Relaxed crystal structures

K2NaNiF6 (I4/mmm), relaxed in r2SCAN+U:
{"group": "I4/mmm", "cell": {"a": 5.828, "c": 7.99}, "sites": [["K", "4d", 0, 0.5, 0.25], ["Na", "2a", 0, 0, 0], ["Ni", "2b", 0, 0, 0.5], ["F", "4e", 0, 0, 0.277], ["F", "8h", 0.2675, 0.2675, 0]]}

KNaNiF5 (Pmmm), relaxed in r2SCAN+U:
{"group": "Pmmm", "cell": {"a": 5.747, "b": 5.325, "c": 3.864}, "sites": [["K", "1d", 0.5, 0, 0.5], ["Na", "1g", 0, 0.5, 0.5], ["Ni", "1a", 0, 0, 0], ["F", "1c", 0, 0, 0.5], ["F", "4y", 0.2213, 0.2422, 0]]}

KNaNi2F6 (Fm-3m), relaxed in r2SCAN+U:
{"group": "Fm-3m", "cell": {"a": 7.966}, "sites": [["K", "4a", 0, 0, 0], ["Na", "4b", 0.5, 0.5, 0.5], ["Ni", "8c", 0.25, 0.25, 0.25], ["F", "24d", 0, 0.25, 0.25]]}

K3NiF6 (C2/m), relaxed in r2SCAN+U:
{"group": "C2/m", "cell": {"a": 21.903, "b": 3.904, "c": 7.895, "beta": 100.5}, "sites": [["K", "2b", 0, 0.5, 0], ["K", "2d", 0, 0.5, 0.5], ["K", "4i", 0.6866, 0, 0.1119], ["K", "4i", 0.6808, 0, 0.5526], ["Ni", "4i", 0.0966, 0, 0.7982], ["F", "4i", 0.596, 0, 0.7977], ["F", "4i", 0.0117, 0, 0.7562], ["F", "4i", 0.1822, 0, 0.8414], ["F", "4i", 0.0957, 0, 0.0261], ["F", "4i", 0.0947, 0, 0.5683], ["F", "4i", 0.204, 0, 0.337]]}
